Relaxed surfaces of ZrS2 (C2/m)

Miller indices refer to the conventional cell with roughly a = 18.5 Å, b = 3.7 Å, c = 84.2 Å, beta = 138.5°. A slab's termination, or an adsorbate's site, needn't be the most stable one. Unless it was free, the lattice is the bulk crystal's, which may come from another functional.

A (100) slab (104 S and 52 Zr atoms), relaxed in r2SCAN+rVV10 with the first 58 atoms held:
156
Lattice="3.6795 0 0 0 84.1584 0 0 0 26.1998" pbc="T T F"
Zr 1.84 43.6 10.666
Zr 0 46.784 10.657
S 0 15.61 10.898
S 1.84 18.738 10.851
Zr 1.84 30.28 10.863
S 1.84 12.433 10.986
Zr 0 25.993 11.018
S 1.84 32.865 10.971
S 1.84 6.072 11.124
S 0 9.25 11.057
S 0 21.725 11.071
S 0 2.897 11.192
S 1.84 38.872 11.206
S 0 80.703 11.33
S 1.84 83.879 11.261
S 1.84 77.527 11.399
S 1.84 71.175 11.537
S 0 74.351 11.468
S 0 67.999 11.607
S 0 61.647 11.745
S 1.84 64.823 11.676
S 1.84 58.469 11.813
S 1.84 24.446 11.854
S 1.84 52.122 11.949
S 0 55.293 11.88
S 0 42.364 11.98
S 0 48.951 12.033
S 1.84 45.731 12.101
S 0 29.912 12.581
S 0 26.588 13.619
S 1.84 10.768 14.099
S 0 7.548 14.167
S 0 14.136 14.219
S 0 1.207 14.32
S 1.84 4.378 14.251
S 1.84 32.053 14.345
S 1.84 82.188 14.387
S 1.84 75.835 14.524
S 0 79.011 14.455
S 0 72.659 14.593
S 0 66.307 14.731
S 1.84 69.483 14.662
S 1.84 63.131 14.801
S 1.84 56.778 14.939
S 0 59.955 14.87
S 1.84 17.627 14.993
S 0 53.603 15.008
S 0 34.774 15.129
S 0 47.249 15.143
S 1.84 50.427 15.076
S 1.84 23.634 15.229
Zr 0 30.506 15.182
S 1.84 44.066 15.214
Zr 1.84 26.219 15.337
S 1.84 37.761 15.349
S 0 40.889 15.302
Zr 0 9.715 15.543
Zr 1.84 12.9 15.533
S 1.84 14.469 8.043
S 0 17.692 7.973
S 1.84 34.694 8.019
S 0 11.3 8.127
S 1.84 21.056 8.105
S 1.84 8.128 8.197
S 1.84 1.775 8.331
S 0 4.952 8.263
S 0 38.344 8.337
S 0 82.756 8.4
S 0 76.404 8.539
S 1.84 79.58 8.469
S 1.84 73.228 8.608
S 1.84 66.876 8.746
S 0 70.052 8.677
S 0 63.7 8.815
S 0 24.546 8.89
S 1.84 60.524 8.885
S 1.84 41.603 8.966
S 1.84 54.171 9.018
S 0 57.348 8.952
S 0 30.819 9.129
S 0 50.989 9.093
S 0 44.672 9.23
S 1.84 47.808 9.187
Zr 1.84 16.623 9.423
Zr 0 19.805 9.417
Zr 0 33.514 9.423
Zr 0 13.451 9.518
Zr 1.84 36.923 9.454
Zr 1.84 10.274 9.593
Zr 1.84 3.921 9.727
Zr 0 7.097 9.66
Zr 0 0.745 9.796
Zr 1.84 22.982 9.798
Zr 0 78.552 9.934
Zr 1.84 81.727 9.865
Zr 1.84 75.376 10.003
Zr 1.84 69.024 10.141
Zr 0 72.2 10.072
Zr 0 40.286 10.159
Zr 0 65.848 10.211
Zr 0 59.495 10.349
Zr 1.84 62.671 10.28
S 1.84 27.659 10.376
Zr 1.84 56.318 10.415
Zr 0 53.141 10.482
Zr 1.84 49.964 10.561
S 0 35.761 10.802
S 0 20.739 15.398
Zr 1.84 6.535 15.639
Zr 0 3.358 15.718
Zr 1.84 0.181 15.784
S 1.84 28.84 15.824
Zr 1.84 77.986 15.92
Zr 0 81.163 15.851
Zr 0 16.213 16.041
Zr 0 74.81 15.989
Zr 0 68.458 16.127
Zr 1.84 71.634 16.058
Zr 1.84 65.282 16.196
Zr 1.84 58.93 16.335
Zr 0 62.106 16.266
Zr 1.84 33.517 16.402
Zr 0 55.754 16.404
Zr 0 49.402 16.54
Zr 1.84 52.578 16.473
Zr 1.84 46.225 16.607
Zr 1.84 19.577 16.746
Zr 0 43.049 16.682
Zr 0 22.986 16.777
Zr 0 36.694 16.783
Zr 1.84 39.876 16.777
S 1.84 8.691 17.012
S 0 11.827 16.97
S 0 5.51 17.107
S 0 25.68 17.071
S 1.84 2.328 17.181
S 1.84 14.897 17.234
S 0 83.309 17.248
S 0 31.953 17.31
S 1.84 80.134 17.315
S 0 76.958 17.384
S 0 70.605 17.523
S 1.84 73.781 17.454
S 1.84 67.429 17.592
S 1.84 61.077 17.73
S 0 64.253 17.661
S 0 57.901 17.8
S 0 18.156 17.863
S 0 51.547 17.937
S 1.84 54.725 17.869
S 1.84 48.371 18.003
S 1.84 35.443 18.095
S 0 45.2 18.073
S 1.84 21.805 18.181
S 0 38.807 18.226
S 1.84 42.03 18.157

A (001) slab (52 S and 26 Zr atoms), relaxed in r2SCAN+rVV10:
78
Lattice="3.6795 0 0 -1.8398 9.2336 0 0 0 70.1141" pbc="T T F"
S -0.001 0.425 8.981
S 1.838 6.296 9.483
Zr -0.002 7.897 9.664
S 1.838 3.019 10.966
Zr -0.001 1.309 11.331
S -0.001 8.785 11.946
S -0.001 5.417 13.048
Zr 1.838 3.675 13.467
S -0.001 1.945 13.846
S 1.839 7.832 15.11
Zr -0.001 6.097 15.519
S 1.838 4.356 15.931
S 1.839 1.017 17.165
Zr 1.839 8.514 17.581
S -0.001 6.777 17.992
S -0.001 3.439 19.22
Zr 1.839 1.703 19.635
S 1.839 9.2 20.052
S 1.839 5.861 21.276
Zr -0.001 4.125 21.691
S 1.839 2.389 22.106
S -0.001 8.283 23.332
Zr 1.839 6.547 23.747
S -0.001 4.81 24.162
S -0.001 1.47 25.388
Zr -0.001 8.968 25.803
S 1.839 7.231 26.218
S 1.839 3.892 27.444
Zr 0 2.155 27.859
S 1.839 0.419 28.274
S 0 6.312 29.501
Zr 1.839 4.576 29.915
S 0 2.839 30.33
S 1.84 8.733 31.557
Zr 0 6.996 31.972
S 1.84 5.26 32.386
S 1.84 1.92 33.614
Zr 0 0.183 34.029
S 0 7.68 34.443
S 0 4.34 35.671
Zr 1.84 2.604 36.085
S 0 0.867 36.5
S 1.84 6.761 37.728
Zr 0 5.024 38.142
S 1.84 3.288 38.557
S 0 9.181 39.784
Zr 1.84 7.445 40.199
S 0 5.708 40.613
S 0 2.368 41.84
Zr 1.84 0.632 42.255
S 1.84 8.129 42.67
S 1.84 4.789 43.897
Zr 0.001 3.053 44.311
S 1.84 1.317 44.726
S 0.001 7.21 45.952
Zr 1.84 5.474 46.367
S 0.001 3.738 46.782
S 0.001 0.398 48.008
Zr 0.001 7.896 48.423
S 1.84 6.159 48.838
S 1.841 2.82 50.063
Zr 0.001 1.084 50.479
S 0.001 8.581 50.894
S 0.001 5.244 52.122
Zr 1.841 3.506 52.533
S 0.001 1.77 52.949
S 1.841 7.664 54.183
Zr 0.001 5.924 54.596
S 1.841 4.188 55.004
S 1.841 0.842 56.268
Zr 1.841 8.346 56.647
S 0.001 6.604 57.066
S 0.001 3.236 58.168
Zr 1.841 1.478 58.783
S 1.841 9.001 59.148
Zr 0.002 4.124 60.45
S 1.841 5.725 60.631
S 1.841 2.362 61.133

A (001) slab (104 S and 52 Zr atoms), relaxed in r2SCAN+rVV10:
156
Lattice="3.6795 0 0 -1.8398 9.2336 0 0 0 125.8872" pbc="T T F"
S -0.001 0.425 8.981
S 1.838 6.296 9.483
Zr -0.002 7.897 9.664
S 1.838 3.019 10.966
Zr -0.001 1.309 11.331
S -0.001 8.785 11.946
S -0.001 5.417 13.048
Zr 1.838 3.675 13.467
S -0.001 1.945 13.846
S 1.839 7.832 15.11
Zr -0.001 6.097 15.519
S 1.838 4.356 15.931
S 1.839 1.017 17.165
Zr 1.839 8.514 17.581
S -0.001 6.777 17.992
S -0.001 3.439 19.22
Zr 1.839 1.703 19.635
S 1.839 9.2 20.052
S 1.839 5.861 21.276
Zr -0.001 4.125 21.691
S 1.839 2.389 22.106
S -0.001 8.283 23.332
Zr 1.839 6.547 23.747
S -0.001 4.81 24.162
S -0.001 1.47 25.388
Zr -0.001 8.968 25.803
S 1.839 7.231 26.218
S 1.839 3.892 27.444
Zr 0 2.155 27.859
S 1.839 0.419 28.274
S 0 6.312 29.501
Zr 1.839 4.576 29.915
S 0 2.839 30.33
S 1.84 8.733 31.557
Zr 0 6.996 31.972
S 1.84 5.26 32.386
S 1.84 1.92 33.614
Zr 0 0.183 34.029
S 0 7.68 34.443
S 0 4.341 35.666
Zr 1.84 2.606 36.084
S 0 0.87 36.501
S 1.84 6.765 37.719
Zr 0 5.03 38.137
S 1.84 3.294 38.554
S 0 9.19 39.772
Zr 1.84 7.454 40.19
S 0 5.719 40.607
S 0 2.381 41.826
Zr 1.84 0.645 42.243
S 1.84 8.143 42.66
S 1.84 4.805 43.88
Zr 0 3.069 44.296
S 1.84 1.333 44.713
S 0 7.228 45.936
Zr 1.84 5.492 46.351
S 0 3.756 46.766
S 0 0.415 47.985
Zr 0 7.917 48.406
S 1.84 6.18 48.822
S 1.84 2.845 50.023
Zr 0 1.114 50.454
S 0 8.612 50.878
S 0 5.302 52.106
Zr 1.84 3.556 52.49
S 0 1.815 52.918
S 1.84 7.743 54.428
Zr 0 5.947 54.593
S 1.84 4.189 54.956
Zr 1.84 8.076 56.982
S 0 6.28 57.1
S 1.84 0.612 57.322
S 1.84 7.798 59.49
Zr 1.84 0.278 59.889
S 0 1.934 60.504
S 1.84 4.954 61.48
S 0 8.233 62.231
Zr 0 3.591 62.614
Zr 1.84 6.818 63.273
S 1.84 2.176 63.656
S 0 5.455 64.408
S 1.84 8.475 65.383
Zr 1.84 0.898 65.999
S 0 2.611 66.397
S 1.84 0.563 68.565
S 1.84 4.129 68.787
Zr 0 2.333 68.906
S 0 6.22 70.931
Zr 1.84 4.462 71.294
S 0 2.666 71.459
S 1.84 8.594 72.969
Zr 0 6.853 73.397
S 1.84 5.107 73.781
S 1.84 1.797 75.009
Zr 0 0.061 75.433
S 0 7.564 75.864
S 0 4.229 77.065
Zr 1.84 2.492 77.481
S 0 0.76 77.902
S 1.84 6.652 79.121
Zr 0 4.916 79.536
S 1.84 3.181 79.952
S 0 9.076 81.174
Zr 1.84 7.34 81.591
S 0 5.604 82.007
S 0 2.266 83.227
Zr 1.84 0.53 83.645
S 1.84 8.028 84.062
S 1.84 4.69 85.28
Zr 0 2.955 85.698
S 1.84 1.219 86.115
S 0 7.115 87.333
Zr 1.84 5.379 87.751
S 0 3.644 88.168
S 0 0.305 89.386
Zr 0 7.803 89.804
S 1.84 6.068 90.221
S 1.84 2.728 91.444
Zr 0 0.992 91.859
S 0 8.489 92.273
S 0 5.149 93.501
Zr 1.84 3.412 93.915
S 0 1.676 94.33
S 1.84 7.569 95.557
Zr 0 5.833 95.972
S 1.84 4.097 96.386
S 1.84 0.757 97.614
Zr 1.84 8.254 98.028
S 0 6.517 98.443
S 0.001 3.178 99.67
Zr 1.84 1.441 100.085
S 1.84 8.938 100.499
S 1.84 5.599 101.726
Zr 0.001 3.862 102.141
S 1.84 2.126 102.555
S 0.001 8.02 103.781
Zr 1.841 6.284 104.196
S 0.001 4.548 104.611
S 0.001 1.209 105.836
Zr 0.001 8.706 106.252
S 1.841 6.97 106.667
S 1.841 3.632 107.895
Zr 0.001 1.895 108.306
S 1.841 0.158 108.722
S 0.001 6.053 109.956
Zr 1.841 4.312 110.369
S 0.001 2.577 110.777
S 1.841 8.464 112.041
Zr 0.001 6.734 112.42
S 1.841 4.992 112.839
S 1.841 1.624 113.941
Zr 1.841 9.1 114.556
S 0.002 7.389 114.921
Zr 1.841 2.512 116.224
S 0.002 4.113 116.404
S 0.001 0.75 116.906

A (3 1 -12) slab (208 S and 104 Zr atoms), relaxed in r2SCAN+rVV10 with the first 137 atoms held:
312
Lattice="10.7574 0 0 1.4484 56.05 0 0 0 28.9375" pbc="T T F"
Zr 8.425 10.951 11.74
S 5.579 28.339 11.765
S 4.917 54.195 11.793
Zr 5.401 8.873 11.87
S 7.306 19.58 11.929
S 9.337 29.077 11.942
S 1.892 52.119 11.923
Zr 2.376 6.796 12
S 2.116 30.05 12.009
Zr 10.109 4.72 12.13
S 4.325 17.516 12.086
S 9.624 50.042 12.053
S 1.289 15.454 12.211
S 6.6 47.966 12.182
Zr 7.084 2.644 12.26
S 9.016 13.375 12.337
S 3.575 45.89 12.312
Zr 4.059 0.568 12.39
S 11.309 43.813 12.443
S 5.991 11.296 12.466
Zr 2.483 54.542 12.52
S 2.967 9.219 12.597
S 8.284 41.734 12.573
Zr 10.216 52.465 12.649
S 10.7 7.143 12.727
S 5.253 39.655 12.699
S 2.218 37.593 12.823
Zr 7.191 50.389 12.779
S 7.675 5.067 12.857
S 4.427 25.059 12.9
Zr 4.166 48.313 12.909
S 4.65 2.991 12.986
S 7.963 26.032 12.967
S 9.993 35.53 12.98
Zr 11.899 46.237 13.039
S 1.626 0.915 13.116
S 0.964 26.77 13.144
Zr 8.875 44.159 13.169
S 10.807 54.888 13.246
S 7.255 33.346 13.271
Zr 5.85 42.08 13.299
Zr 2.819 40.009 13.426
S 7.782 52.812 13.376
S 2.348 21.803 13.48
Zr 10.537 37.951 13.548
S 4.757 50.736 13.506
Zr 2.061 24.374 13.564
S 1.732 48.66 13.636
S 10.357 18.874 13.691
Zr 7.541 35.823 13.69
S 7.318 16.531 13.785
S 5.007 30.888 13.83
S 9.465 46.582 13.765
S 4.264 14.426 13.895
Zr 4.769 33.398 13.937
S 6.441 44.503 13.896
S 1.235 12.365 14.024
Zr 5.849 27.074 13.955
S 3.419 42.431 14.028
Zr 10.643 21.398 14.114
Zr 9.563 27.722 14.097
S 8.971 10.292 14.156
S 10.404 23.908 14.222
S 11.147 40.369 14.156
S 5.947 8.214 14.287
S 8.094 38.265 14.266
S 2.922 6.136 14.416
Zr 7.871 18.973 14.362
S 5.055 35.922 14.361
S 10.655 4.06 14.546
Zr 4.875 16.845 14.503
Zr 2.593 30.422 14.487
Zr 1.835 14.787 14.626
S 2.306 32.993 14.572
S 7.63 1.984 14.676
Zr 9.562 12.716 14.753
S 8.157 21.45 14.781
S 6.054 55.957 14.806
Zr 6.537 10.637 14.883
S 3.691 28.026 14.908
S 3.029 53.881 14.936
Zr 3.513 8.559 15.013
Zr 0.488 6.483 15.143
S 5.419 19.266 15.072
S 7.449 28.764 15.085
S 10.761 51.805 15.065
S 2.437 17.202 15.229
S 10.985 29.737 15.152
S 7.737 49.729 15.195
Zr 8.221 4.407 15.273
S 4.712 47.653 15.325
Zr 5.196 2.33 15.402
S 10.159 15.14 15.353
Zr 2.171 0.254 15.532
S 7.128 13.062 15.479
S 1.687 45.577 15.455
S 4.103 10.982 15.609
S 9.421 43.5 15.585
S 1.079 8.906 15.739
S 6.396 41.421 15.715
Zr 11.353 54.228 15.662
S 3.366 39.342 15.841
Zr 8.328 52.152 15.792
S 8.812 6.83 15.869
Zr 5.303 50.076 15.922
S 5.787 4.753 15.999
S 2.539 24.745 16.042
S 11.087 37.28 15.966
S 2.763 2.677 16.129
S 6.075 25.719 16.11
S 8.106 35.216 16.123
Zr 2.278 48 16.052
Zr 10.011 45.923 16.182
S 10.495 0.601 16.259
S 9.833 26.456 16.287
Zr 6.987 43.845 16.312
S 5.367 33.033 16.414
Zr 3.962 41.766 16.441
S 8.919 54.575 16.389
S 5.894 52.499 16.519
S 11.218 21.489 16.623
Zr 11.689 39.695 16.568
S 2.869 50.423 16.649
Zr 10.931 24.06 16.707
Zr 8.649 37.638 16.691
S 8.469 18.56 16.834
Zr 5.653 35.51 16.833
S 10.602 48.346 16.778
S 5.43 16.217 16.928
S 7.577 46.269 16.908
S 2.377 14.113 17.038
S 3.12 30.574 16.973
S 4.553 44.19 17.038
Zr 3.961 26.76 17.098
Zr 2.881 33.085 17.08
S 10.105 12.052 17.167
S 1.531 42.117 17.17
S 10.934 17.487 7.153
S 7.966 15.12 7.376
S 4.891 13.081 7.476
S 1.834 11.07 7.574
S 9.568 9.007 7.704
S 6.547 6.93 7.835
S 3.519 4.857 7.959
S 0.489 2.785 8.086
S 8.198 0.735 8.198
Zr 0.613 19.594 8.319
S 1.339 21.863 8.261
S 6.572 54.769 8.287
Zr 8.796 17.178 8.372
S 3.519 52.752 8.385
Zr 5.785 15.107 8.507
S 11.254 50.679 8.523
Zr 2.722 13.1 8.61
Zr 10.436 11.051 8.728
S 8.228 48.606 8.65
S 5.203 46.53 8.78
Zr 7.413 8.976 8.859
S 6.285 17.655 8.909
S 9.023 19.789 8.851
S 2.178 44.452 8.911
Zr 4.392 6.899 8.989
S 3.263 15.64 9.039
S 9.91 42.374 9.043
Zr 1.368 4.824 9.118
Zr 9.094 2.758 9.244
S 10.959 13.596 9.181
S 6.875 40.304 9.168
S 7.923 11.515 9.33
S 3.848 38.229 9.311
Zr 6.048 0.718 9.36
S 11.584 36.193 9.382
Zr 4.422 54.768 9.449
S 4.899 9.436 9.46
S 9.827 26.809 9.538
S 1.875 7.361 9.59
Zr 1.387 52.704 9.58
S 9.609 5.29 9.72
S 6.245 25.694 9.696
S 8.898 33.826 9.724
Zr 9.119 50.629 9.71
S 2.771 27.172 9.83
Zr 6.094 48.554 9.84
S 6.582 3.237 9.855
S 3.543 1.215 9.992
S 6.405 31.281 9.996
Zr 3.069 46.477 9.97
Zr 10.802 44.399 10.1
S 1.923 55.209 10.132
S 4.215 22.595 10.171
Zr 7.776 42.324 10.231
S 9.647 53.134 10.262
Zr 4.743 40.255 10.359
S 6.62 51.059 10.394
Zr 3.983 25.03 10.491
Zr 1.705 38.198 10.482
S 3.594 48.983 10.523
S 1.469 19.227 10.556
Zr 9.488 36.032 10.627
S 9.248 16.787 10.746
Zr 1.947 21.917 10.716
S 11.327 46.905 10.653
Zr 7.788 27.211 10.83
S 8.302 44.828 10.783
S 6.187 14.658 10.881
Zr 6.773 33.569 10.878
S 5.277 42.757 10.917
S 3.15 12.615 10.976
Zr 0.743 27.866 10.982
S 2.241 40.693 11.042
S 10.898 10.547 11.09
S 1.471 24.322 11.088
S 7.877 8.457 11.221
S 6.941 36.195 11.236
S 9.946 38.577 11.17
Zr 9.743 19.394 11.31
S 4.851 6.378 11.351
Zr 6.766 17.179 11.352
S 1.825 4.303 11.481
Zr 3.704 15.137 11.474
Zr 4.54 30.691 11.468
S 4.215 33.335 11.491
S 9.555 2.228 11.606
Zr 0.671 13.062 11.595
S 10.064 21.791 11.645
S 6.524 0.157 11.713
Zr 8.787 20.997 17.153
S 8.411 23.593 17.164
Zr 7.716 27.394 17.218
S 9.216 40.131 17.206
S 7.1 9.967 17.265
S 6.144 38.036 17.258
S 4.079 7.882 17.397
S 3.101 35.668 17.373
S 1.055 5.805 17.525
Zr 2.884 16.618 17.566
Zr 11.464 30.057 17.581
S 8.788 3.729 17.656
Zr 10.638 14.559 17.705
Zr 5.85 18.611 17.685
S 5.764 1.654 17.787
Zr 7.622 12.492 17.827
S 6.256 21.201 17.836
S 1.682 27.715 17.778
S 11.158 32.701 17.755
S 4.187 55.628 17.917
Zr 4.611 10.396 17.952
S 11.92 53.552 18.047
Zr 1.589 8.319 18.081
S 5.568 28.647 18.052
Zr 9.322 6.242 18.211
S 8.894 51.475 18.177
Zr 6.297 4.167 18.341
S 3.505 18.856 18.272
S 9.108 29.456 18.273
S 5.869 49.399 18.307
S 2.844 47.323 18.436
Zr 3.273 2.092 18.471
Zr 0.248 0.016 18.601
S 10.576 45.247 18.566
S 7.55 43.169 18.698
Zr 9.429 53.989 18.731
S 0.773 16.557 18.797
S 4.507 41.087 18.826
S 8.481 14.533 18.858
Zr 6.405 51.913 18.861
S 5.493 12.401 19.036
S 1.391 39.047 18.974
Zr 3.379 49.837 18.991
S 2.472 10.333 19.144
S 9.065 37.094 19.115
Zr 11.111 47.76 19.121
S 11.105 24.407 19.178
S 10.212 8.253 19.28
S 6.115 35.082 19.269
Zr 8.086 45.684 19.251
S 7.187 6.179 19.407
S 7.696 26.163 19.438
Zr 5.06 43.601 19.382
S 4.161 4.105 19.536
Zr 8.774 23.83 19.53
S 3.947 25.928 19.483
Zr 2.012 41.539 19.514
S 9.367 21.225 19.621
S 3.519 32.841 19.569
Zr 9.638 39.603 19.576
S 1.136 2.029 19.666
Zr 6.526 37.618 19.654
Zr 3.54 35.413 19.787
S 10.317 56.003 19.795
S 7.292 53.926 19.926
S 1.487 30.172 20.004
S 6.58 18.542 20.08
Zr 7.01 20.912 20.107
S 4.268 51.85 20.056
Zr 1.006 32.768 20.153
S 12 49.773 20.186
Zr 2.161 27.725 20.262
Zr 5.756 27.665 20.28
S 8.973 47.696 20.315
S 5.944 45.621 20.437
S 2.931 43.536 20.589
Zr 9.67 29.524 20.726
S 7.466 39.616 20.713
S 10.607 41.568 20.664
S 1.301 35.094 20.784
S 4.33 37.517 20.76
S 6.915 23.123 21.102
S 9.86 31.889 21.43
S 10.849 27.455 21.475
S 7.431 29.013 21.492
S 3.955 28.499 21.704
